Relaxed point defects in SrBa3Ga2Sb2O12 (Pn-3m)

Each is one defect in a periodic cell, named by the atoms that it adds and removes. Nearby atoms may have rearranged, and its site needn't be the most stable one. Unless it was free, the lattice is the bulk crystal's, which may come from another functional.

K in place of one Ba atom (Ba11Ga8KO48Sb8Sr4, charge -1), loosely relaxed in r2SCAN:
80
Lattice="8.0131 8.0131 0 8.0131 0 -8.0131 0 8.0131 -8.0131" pbc="T T T"
O 8.031 8.033 -14.02
Sr 10.019 10.017 -14.033
O 12.01 12 -14.02
Ba 14.021 14.024 -14.024
O 10.026 11.961 -12.087
O 7.998 6.019 -12.005
O 6.015 7.987 -11.999
Sb 8.007 8.014 -12.027
O 10.005 8.036 -12.048
O 8.03 10.008 -12.044
O 12.004 10.025 -12.047
Ga 8.037 12.042 -12.004
Sb 12.007 12.031 -12.015
O 14.012 12.04 -11.997
O 12.05 14.012 -12.017
Ga 11.996 16.003 -12.003
O 7.999 4.028 -10.014
Sr 5.968 6.01 -10.021
Ba 10.017 6.007 -10.026
O 4.04 8.008 -10.013
O 7.996 7.987 -10.032
O 12.038 7.993 -10.012
Ba 6.013 10.017 -10.026
Ba 10.011 10.034 -10.018
Ba 14.027 10.014 -10.022
O 7.987 12.028 -10.015
O 12.048 12.019 -10.033
K 10.017 14.023 -10.024
O 6.015 4.034 -8.051
O 8.027 2.007 -8.002
Sb 8.009 3.999 -8.018
O 10.005 3.978 -7.992
O 4.038 6.018 -8.027
O 7.997 5.997 -8.04
O 12.036 6.018 -8.044
Sb 3.992 7.999 -8.031
O 5.998 7.982 -8.044
Ga 8.008 8.012 -8.017
O 10.025 8.037 -7.997
Sb 12.022 8.014 -8.015
O 14.017 7.981 -8.043
O 2.011 8.072 -7.963
O 3.996 10.005 -8
O 8.023 10.023 -8.002
O 12.005 10.008 -7.997
Ga 4.008 12.016 -8.016
O 6.02 12.049 -8.05
Sb 8.027 12.027 -8.033
O 10.009 11.956 -7.956
Ga 11.995 12.041 -8.041
O 7.983 14.01 -8.022
Ga 8.037 16.002 -8.04
Ba 6.012 2.001 -6.012
O 3.996 3.989 -6.007
O 8.026 3.984 -6.026
Ba 2.003 6.009 -6.033
Ba 6.01 6.006 -6.017
Ba 10.02 6.006 -5.995
O 3.991 8.03 -6.026
O 8.03 8.033 -6.007
O 12.001 8.031 -6.023
Ba 6.01 10.014 -6.015
Sr 10.01 10.015 -6.017
O 8.022 11.997 -6.027
O 10.008 8.068 -4.068
O 3.992 2.01 -4.034
O 2.015 3.983 -4.042
Sb 4.011 4.003 -4.013
O 6.005 4.033 -3.981
O 4.023 6 -3.988
O 7.984 6.019 -4.011
Ga 4.01 8.014 -4.014
O 6.021 7.989 -3.991
Sb 8.027 8.001 -4
O 8.026 10.006 -4.031
Ga 8.01 12.017 -4.016
Ba 2.001 1.984 -2.009
O 4.017 4.023 -2.017
Sr 6.05 6.006 -2.007
O 7.977 8 -2.018

K in place of one Ba atom (Ba11Ga8KO48Sb8Sr4, charge +1), loosely relaxed in r2SCAN:
80
Lattice="8.0131 8.0131 0 8.0131 0 -8.0131 0 8.0131 -8.0131" pbc="T T T"
Ga 8.027 8.222 -15.827
O 8.02 8.088 -13.98
Sr 10.082 10.071 -13.981
O 12.018 12.02 -14.025
Ba 13.999 14.046 -14.021
O 9.994 8.07 -12.052
O 12.037 10.03 -12.068
O 10.042 11.965 -12.093
Ga 8.003 4.056 -12.025
O 8.003 6.051 -12.041
Ga 4 7.999 -11.999
O 6.012 8.008 -12.004
Sb 8.001 8.041 -12.003
Ga 11.988 8.03 -12.017
O 8.01 10.028 -12.011
Ga 8.038 12.035 -12.015
Sb 12.024 12.043 -12.023
O 14.033 12.039 -12.029
O 12.078 14.023 -12.021
K 10.155 13.956 -10.077
O 7.988 4.091 -10.026
Sr 5.97 6.033 -10.019
Ba 10.007 6.03 -10.025
O 4.019 8.038 -10.012
O 7.983 7.976 -10.033
O 12.051 8.017 -10.02
Ba 5.987 10.019 -10.039
Ba 10.032 10.041 -10.04
Ba 13.993 10.051 -10.021
O 12.087 12.013 -10.041
O 7.978 12.077 -10.036
O 8 2.043 -8.149
O 12.059 6.03 -8.062
O 5.99 7.986 -8.057
Ga 8.003 8.01 -8.076
Sb 8.028 11.959 -8.084
O 6.035 12.071 -8.072
Sb 8.006 4.042 -8.034
O 10.002 3.986 -7.991
O 6.015 4.056 -8.039
O 4.015 6.036 -8.031
O 8.001 6.021 -8.006
Sb 3.995 8.023 -8.021
O 10.028 8.036 -8.031
Sb 12.016 8.036 -8.012
O 13.997 8.075 -7.959
O 4.019 10.03 -7.979
O 8.026 10.005 -8.045
O 11.971 10.033 -7.981
O 9.997 11.979 -7.984
Ga 11.996 12.057 -8.048
O 8.006 14.056 -8.002
O 2.017 8.162 -7.89
O 8.045 8.104 -6.105
Sr 10.07 10.055 -6.079
O 8.015 12.061 -6.086
Ba 5.967 2.047 -5.984
O 8.034 3.932 -6.043
O 3.974 4.016 -6.015
Ba 2.02 6.034 -6.025
Ba 5.982 5.999 -6.046
Ba 10.048 5.992 -6.026
O 4.059 8.033 -5.992
O 11.927 8.043 -6.002
Ba 5.998 10.047 -6.044
Sb 8.04 7.979 -4.207
O 3.961 2.017 -4.06
O 1.978 3.97 -4.072
O 8.022 6.033 -4.088
Sb 3.98 4.01 -4.031
O 5.978 4.064 -3.986
O 3.995 6.015 -3.985
O 9.955 8.035 -3.94
O 8.004 9.94 -3.928
O 6.121 7.94 -3.831
Sr 5.868 5.933 -2.059
Ba 2.034 2.018 -2.008
O 3.979 4.013 -2.033
O 7.989 6.938 -1.226
Ga 4.008 4.012 -0.004
